Relaxed point defects in SrAl2Te4 (P4/nbm)

Each is one defect in a periodic cell, named by the atoms that it adds and removes. Nearby atoms may have rearranged, and its site needn't be the most stable one. Unless it was free, the lattice is the bulk crystal's, which may come from another functional.

Al in place of one Te atom (Al17Sr8Te31, charge +4, atomic moments summing to 0.4 μB), loosely relaxed in r2SCAN:
56
Lattice="0 0 -13.477 8.3832 8.3832 -6.7385 8.3832 -8.3832 -6.7385" pbc="T T T"
Al 14.583 2.146 -23.634
Te 16.038 0.715 -21.952
Te 11.794 -0.576 -21.932
Te 13.147 3.538 -21.901
Al 10.921 -2.632 -20.716
Sr 10.261 2.352 -20.535
Al 14.64 2.123 -20.257
Al 10.302 6.369 -20.247
Te 7.606 -4.787 -18.614
Te 12.032 -3.601 -18.634
Te 11.723 4.857 -18.619
Te 13.206 0.659 -18.489
Te 7.615 3.49 -18.541
Te 8.897 7.776 -18.532
Al 14.941 -0.953 -16.898
Al 6.126 2.088 -16.879
Al 10.337 6.296 -16.891
Al 11.293 -2.968 -16.248
Te 9.033 -3.539 -15.205
Te 12.042 -0.748 -15.17
Te 3.399 -0.61 -15.168
Te 7.575 0.679 -15.208
Te 4.673 3.546 -15.165
Te 13.013 3.583 -15.192
Te 8.916 4.804 -15.235
Sr 6.302 6.275 -13.771
Sr 10.344 -6.237 -13.49
Al 10.414 -2.089 -13.453
Sr 6.111 -2.033 -13.511
Al 6.164 2.103 -13.49
Sr 10.295 2.131 -13.48
Al 14.443 2.192 -13.474
Al 10.307 6.214 -13.528
Sr 2.041 2.022 -13.365
Sr 14.536 -2.093 -13.147
Te 7.62 -4.724 -11.873
Te 8.937 -0.605 -11.886
Te 11.79 -3.539 -11.758
Te 4.761 0.637 -11.799
Te 13.091 0.723 -11.807
Te 7.62 3.554 -11.842
Te 11.745 4.866 -11.798
Te 8.906 7.78 -11.796
Al 6.161 -6.009 -10.169
Al 10.325 -2.021 -10.185
Al 6.201 2.102 -10.182
Al 10.393 6.342 -10.11
Te 7.653 -7.495 -8.495
Te 8.881 -3.497 -8.473
Te 4.751 3.559 -8.481
Te 8.735 5.073 -8.494
Te 3.315 -0.637 -8.408
Te 7.556 0.691 -8.393
Sr 6.003 -2.1 -6.855
Al 6.139 2.083 -6.684
Te 4.685 0.649 -5.073

Al in place of one Te atom (Al17Sr8Te31, charge -2, atomic moments summing to 0.2 μB), relaxed in r2SCAN:
56
Lattice="0 0 -13.477 8.3832 8.3832 -6.7385 8.3832 -8.3832 -6.7385" pbc="T T T"
Te 11.931 -0.674 -21.888
Te 16.11 0.643 -21.867
Sr 10.56 -6.149 -20.203
Sr 14.55 -2.163 -20.203
Sr 10.434 1.987 -20.2
Al 10.249 -1.86 -20.011
Te 7.716 3.594 -18.57
Te 7.743 -4.851 -18.515
Te 11.895 -3.493 -18.549
Te 13.247 0.655 -18.517
Al 8.796 -0.386 -18.432
Al 10.29 -1.899 -17.013
Al 6.386 2.018 -16.923
Al 6.313 -6.289 -16.823
Te 3.552 -0.671 -15.163
Te 7.79 0.612 -15.206
Te 4.932 3.466 -15.206
Te 9.065 4.849 -15.164
Te 4.865 -4.863 -15.135
Te 9.076 -3.555 -15.13
Te 11.946 -0.684 -15.125
Al 6.298 -6.297 -13.454
Sr 10.485 -6.239 -13.495
Al 2.12 -2.098 -13.484
Sr 6.368 -2.12 -13.504
Al 10.502 -2.11 -13.495
Sr 14.634 -2.087 -13.497
Sr 10.516 2.031 -13.505
Al 6.346 2.051 -13.504
Te 7.732 -4.872 -11.771
Te 3.55 -3.534 -11.809
Te 11.925 -3.53 -11.787
Te 0.692 -0.659 -11.81
Te 9.071 -0.676 -11.793
Te 4.872 0.646 -11.824
Te 13.265 0.665 -11.778
Te 7.751 3.525 -11.822
Te 9.056 7.705 -11.813
Al 6.3 -6.301 -10.083
Al 2.117 -2.1 -10.116
Al 10.501 -2.105 -10.058
Al 6.316 2.082 -10.134
Te 7.753 -7.713 -8.389
Te 4.874 -4.852 -8.396
Te 9.064 -3.54 -8.421
Te 3.547 -0.673 -8.416
Te 7.755 0.645 -8.444
Te 4.897 3.499 -8.417
Te 9.068 4.853 -8.42
Al 6.311 -6.282 -6.716
Al 2.113 -2.108 -6.745
Sr 6.421 -2.039 -6.721
Al 6.354 2.051 -6.737
Te 3.553 -3.532 -5.07
Te 4.816 0.684 -5.096
Al 2.115 -2.102 -3.378

Al in place of one Sr atom (Al17Sr7Te32, charge +1), relaxed in r2SCAN:
56
Lattice="0 0 -13.477 8.3832 8.3832 -6.7385 8.3832 -8.3832 -6.7385" pbc="T T T"
Al 14.67 2.027 -23.58
Te 16.072 0.644 -21.864
Te 11.885 -0.827 -21.843
Al 9.34 -6.808 -20.54
Sr 10.482 2.069 -20.291
Al 10.572 -2.321 -20.109
Te 7.823 -5.092 -18.688
Te 9.087 -0.797 -18.555
Te 13.15 0.753 -18.564
Te 7.849 3.512 -18.549
Te 12.028 -3.612 -18.41
Al 14.481 2.279 -16.911
Al 10.567 -2.143 -16.824
Al 6.392 2.133 -16.818
Te 4.923 -4.778 -15.21
Te 15.734 0.561 -15.228
Te 4.974 3.565 -15.173
Te 9.102 4.965 -15.196
Te 9.077 -3.56 -15.147
Te 11.898 -0.658 -15.08
Te 7.765 0.629 -15.127
Te 3.046 -0.054 -15.021
Al 6.282 -6.242 -13.486
Al 2.016 -1.984 -13.508
Al 6.292 2.091 -13.472
Al 14.399 2.075 -13.471
Sr 6.272 6.223 -13.459
Al 10.504 -2.165 -13.434
Sr 6.416 -2.042 -13.353
Sr 10.387 2.095 -13.448
Te 3.53 -3.376 -11.897
Te 7.708 -4.828 -11.771
Te 11.98 -3.658 -11.825
Te 0.578 -0.546 -11.839
Te 4.919 0.639 -11.787
Te 7.787 3.507 -11.798
Te 9.107 -0.83 -11.655
Te 13.095 0.664 -11.727
Al 2.178 -1.967 -10.116
Al 6.375 2.02 -10.122
Al 10.571 -2.362 -10.048
Te 9.055 4.949 -8.462
Te 4.744 -4.732 -8.377
Te 3.589 -0.579 -8.404
Te 7.797 0.603 -8.391
Te 4.968 3.485 -8.415
Te 9.269 -3.975 -8.285
Sr 2.16 2.111 -6.802
Sr 6.324 -2.066 -6.674
Al 2.108 -1.992 -6.736
Al 6.375 2.064 -6.717
Sr 6.233 6.168 -6.68
Te 0.575 -0.539 -5.145
Te 4.937 0.676 -5.019
Te 3.522 -3.305 -4.938
Al 1.971 -1.815 -3.352

One interstitial Sr atom (Al44Sr23Te88, charge +2), relaxed in r2SCAN:
155
Lattice="-8.3832 8.3832 13.477 0 -16.7664 6.7385 16.7664 8.3832 0" pbc="T T T"
Te 0.714 -0.602 1.65
Te 4.797 0.714 1.656
Te 7.697 3.555 1.691
Te 11.908 4.847 1.685
Al 2.094 -2.107 3.366
Al 10.478 -2.1 3.371
Sr 2.093 2.095 3.37
Al 6.301 2.096 3.371
Al 14.672 2.098 3.368
Al 10.479 6.29 3.369
Te 0.599 -11.865 4.998
Te 0.638 -3.506 5.045
Te 7.7 0.638 5.047
Te 3.516 -9.072 5.091
Te -0.656 -7.72 5.06
Te 7.715 -7.709 5.058
Te 13.256 -4.868 5.093
Te 4.838 -4.845 5.062
Te 9.053 -3.543 5.06
Te 11.907 -0.657 5.057
Te 3.474 -0.605 5.083
Te -0.604 0.715 5.086
Te 4.795 3.476 5.087
Te 13.227 3.521 5.058
Te 0.716 4.798 5.086
Te 9.046 4.853 5.06
Te 11.915 7.723 5.064
Al 2.034 -10.494 6.718
Al 10.48 -10.479 6.744
Sr 6.325 -10.433 6.728
Al 14.679 -6.351 6.719
Sr 2.089 -6.287 6.739
Al 6.276 -6.286 6.739
Sr 10.463 -6.292 6.737
Sr -2.142 -2.136 6.749
Sr 6.325 -2.141 6.75
Al 10.484 -2.103 6.734
Sr 14.624 -2.059 6.726
Sr 10.493 2.093 6.742
Al 14.669 2.095 6.736
Al 10.478 6.288 6.744
Sr 10.459 10.479 6.734
Al 2.032 -2.086 6.759
Al 6.278 2.032 6.759
Al -2.084 2.161 6.758
Al 2.159 6.277 6.761
Sr 6.335 6.325 6.751
Sr 2.095 2.094 7.365
Te -0.608 -13.29 8.392
Te 3.478 -11.971 8.396
Te 0.64 -9.071 8.427
Te 9.051 -9.034 8.42
Te 4.841 -7.727 8.418
Te 13.257 -7.744 8.429
Te -0.657 -4.856 8.412
Te 7.714 -4.864 8.42
Te 3.516 -3.503 8.389
Te 11.917 -3.539 8.416
Te 9.051 -0.666 8.41
Te -3.507 0.681 8.386
Te 13.234 0.667 8.416
Te 7.699 3.514 8.388
Te -4.851 4.836 8.394
Te 11.907 4.846 8.419
Te 0.672 7.7 8.388
Te 9.05 7.73 8.42
Te 4.857 9.043 8.41
Te 0.594 -0.712 8.477
Te 4.904 0.596 8.478
Te -0.713 3.599 8.478
Te 3.594 4.904 8.481
Al 2.098 -10.466 10.109
Al -2.092 -6.288 10.106
Al 6.279 -6.292 10.113
Al 14.658 -6.289 10.107
Al 2.101 -2.123 10.144
Al 10.479 -2.101 10.106
Al -2.124 2.09 10.142
Al 6.317 2.101 10.142
Al 2.089 6.321 10.141
Al 10.477 6.287 10.109
Al 6.292 10.477 10.104
Te -4.788 7.672 11.741
Te 3.556 -9.071 11.789
Te -0.65 -7.729 11.794
Te 7.725 -7.718 11.798
Te 4.846 -4.854 11.797
Te -3.52 -4.85 11.793
Te 13.257 -4.832 11.783
Te 0.655 -3.545 11.816
Te 9.044 -3.535 11.793
Te -4.852 -0.658 11.791
Te 3.521 -0.664 11.813
Te 11.908 -0.657 11.792
Te -0.662 0.673 11.815
Te 7.74 0.652 11.813
Te -3.55 3.534 11.821
Te 4.851 3.52 11.81
Te 0.675 4.854 11.813
Te 9.036 4.851 11.791
Te 3.527 7.747 11.816
Te 7.724 9.047 11.795
Te -0.681 9.056 11.832
Te 4.851 11.909 11.793
Te 9.061 13.26 11.826
Sr 10.483 2.104 13.444
Sr -2.131 -10.435 13.472
Al -2.083 -6.281 13.466
Sr 2.11 -6.273 13.483
Al 6.29 -6.282 13.475
Sr -2.1 -2.09 13.477
Al 2.087 -2.102 13.492
Sr 6.284 -2.109 13.48
Al 10.478 -2.1 13.463
Sr -6.293 2.081 13.472
Al -2.103 2.1 13.494
Sr 2.092 2.091 13.514
Al 6.289 2.081 13.48
Al -6.226 6.296 13.457
Sr -2.052 6.257 13.478
Al 2.105 6.297 13.491
Sr 6.29 6.29 13.475
Al 10.473 6.292 13.46
Al -2.105 10.54 13.458
Sr 2.115 10.489 13.484
Al 6.292 10.481 13.473
Sr 6.247 14.623 13.463
Te -3.53 -7.711 15.143
Te -0.638 -4.856 15.145
Te -4.855 -3.526 15.14
Te 9.054 -0.66 15.146
Te 4.836 0.654 15.146
Te 7.721 3.526 15.15
Te 9.044 7.739 15.136
Te 7.725 -4.852 15.156
Te 3.533 -3.529 15.163
Te 0.649 -0.666 15.163
Te -3.542 0.663 15.161
Te -0.664 3.535 15.166
Te -4.83 4.877 15.168
Te 3.534 4.855 15.162
Te 0.657 7.729 15.163
Te 4.862 9.049 15.155
Te 7.724 11.923 15.156
Al -2.063 -6.297 16.816
Al -6.28 -2.068 16.81
Al 2.093 -2.095 16.848
Al 10.474 -2.123 16.813
Al -2.109 2.101 16.846
Al 6.258 2.104 16.816
Te -3.48 -4.791 18.479
Te 0.664 -3.532 18.546
Te 3.526 -0.66 18.543
Te 7.671 0.595 18.479
Sr -6.29 -6.288 19.594

One Sr vacancy (Al44Sr21Te88, charge -2), relaxed in r2SCAN:
153
Lattice="-8.3832 8.3832 13.477 0 -16.7664 6.7385 16.7664 8.3832 0" pbc="T T T"
Te 0.637 -0.671 1.686
Te 4.863 0.637 1.686
Te 7.727 3.513 1.672
Te 11.919 4.863 1.673
Al 2.032 -2.117 3.33
Al 6.306 2.031 3.332
Al 10.485 -2.1 3.37
Al 14.657 2.095 3.369
Al 10.478 6.289 3.361
Te 0.633 -11.905 5.05
Te 3.5 -0.686 5.038
Te -0.683 0.685 5.034
Te 4.876 3.503 5.038
Te 0.685 4.884 5.043
Te 3.51 -9.038 5.07
Te -0.677 -7.715 5.06
Te 7.721 -7.72 5.064
Te 4.853 -4.853 5.056
Te 13.229 -4.87 5.072
Te 0.65 -3.562 5.079
Te 9.044 -3.53 5.062
Te 11.915 -0.671 5.071
Te 7.749 0.65 5.086
Te 13.222 3.535 5.064
Te 9.05 4.853 5.063
Te 11.909 7.722 5.063
Al 2.093 -10.549 6.738
Sr 6.24 -10.526 6.738
Al 10.479 -10.479 6.731
Sr 2.09 -6.321 6.735
Al 6.289 -6.281 6.736
Sr 10.513 -6.289 6.74
Al 14.741 -6.287 6.74
Sr -2.086 -2.083 6.713
Al 2.09 -2.109 6.725
Sr 6.273 -2.09 6.715
Al 10.475 -2.1 6.745
Sr 14.716 -2.144 6.743
Al -2.101 2.099 6.726
Sr 2.092 2.1 6.663
Al 6.297 2.093 6.73
Sr 10.481 2.088 6.744
Al 14.667 2.102 6.738
Al 2.099 6.302 6.731
Sr 6.278 6.272 6.714
Al 10.478 6.29 6.74
Sr 10.49 10.488 6.74
Te -0.667 -13.212 8.426
Te 3.552 -11.905 8.428
Te 0.677 -9.038 8.408
Te 9.041 -9.049 8.408
Te 4.863 -7.709 8.416
Te 13.23 -7.706 8.407
Te -0.673 -4.843 8.417
Te 7.725 -4.837 8.409
Te 3.525 -3.536 8.414
Te 11.905 -3.524 8.426
Te 0.664 -0.657 8.398
Te 9.038 -0.662 8.42
Te -3.522 0.656 8.414
Te 4.852 0.662 8.404
Te 13.242 0.665 8.419
Te -0.658 3.524 8.407
Te 7.722 3.524 8.422
Te -4.839 4.833 8.396
Te 3.53 4.853 8.403
Te 11.913 4.862 8.42
Te 0.669 7.727 8.424
Te 9.036 7.718 8.416
Te 4.861 9.044 8.412
Al 2.158 -10.459 10.073
Al -2.1 -6.278 10.114
Al 6.293 -6.276 10.1
Al 14.654 -6.225 10.069
Al 2.089 -2.094 10.096
Al 10.479 -2.09 10.114
Al -2.09 2.093 10.105
Al 6.289 2.08 10.108
Al -6.225 6.269 10.145
Al 2.103 6.283 10.107
Al 10.471 6.287 10.115
Al 6.284 10.479 10.114
Te 3.542 -9.015 11.822
Te -0.658 -7.716 11.794
Te 7.725 -7.716 11.797
Te -3.536 -4.854 11.817
Te 4.864 -4.846 11.805
Te 13.219 -4.839 11.818
Te 0.657 -3.524 11.795
Te 9.044 -3.527 11.802
Te -4.862 -0.657 11.8
Te 3.527 -0.669 11.793
Te 11.907 -0.655 11.813
Te -0.663 0.649 11.802
Te 7.725 0.66 11.813
Te -3.523 3.521 11.792
Te 4.853 3.52 11.793
Te 9.048 4.848 11.812
Te 0.665 4.853 11.798
Te -4.832 7.715 11.79
Te 3.538 7.709 11.807
Te 7.711 9.042 11.805
Te -0.654 9.062 11.808
Te 4.849 11.912 11.802
Te 9.057 13.231 11.807
Sr -2.089 -10.472 13.477
Al -2.081 -6.283 13.487
Sr 2.097 -6.285 13.477
Al 6.295 -6.286 13.478
Al -6.294 -2.084 13.488
Sr -2.113 -2.105 13.5
Al 2.094 -2.098 13.475
Sr 6.304 -2.087 13.499
Al 10.483 -2.102 13.489
Sr -6.294 2.133 13.48
Al -2.099 2.094 13.473
Sr 2.093 2.092 13.474
Al 6.278 2.09 13.487
Sr -2.143 6.334 13.472
Al 2.099 6.279 13.482
Sr 6.293 6.272 13.502
Al -6.288 6.355 13.476
Al -2.164 10.481 13.476
Sr 2.062 10.481 13.479
Al 6.279 10.478 13.482
Sr 6.333 14.718 13.476
Sr 10.483 2.093 13.557
Te -0.631 -4.84 15.135
Te 4.824 0.647 15.13
Te -0.664 3.53 15.146
Te -4.866 4.846 15.142
Te 9.03 7.752 15.132
Te -3.497 -7.699 15.175
Te 7.722 -4.855 15.161
Te -4.881 -3.504 15.178
Te 3.534 -3.526 15.152
Te 0.66 -0.666 15.152
Te 9.066 -0.685 15.18
Te -3.528 0.662 15.154
Te 7.696 3.503 15.178
Te 3.534 4.839 15.156
Te 0.67 7.711 15.156
Te 4.838 9.04 15.153
Te 7.705 11.908 15.158
Al -2.091 2.096 16.845
Al -2.076 -6.223 16.882
Al -6.355 -2.076 16.882
Al 2.096 -2.096 16.854
Al 6.267 2.031 16.884
Te -3.521 -4.826 18.526
Te 0.664 -3.53 18.535
Te 3.53 -0.662 18.535
Te 7.715 0.639 18.529
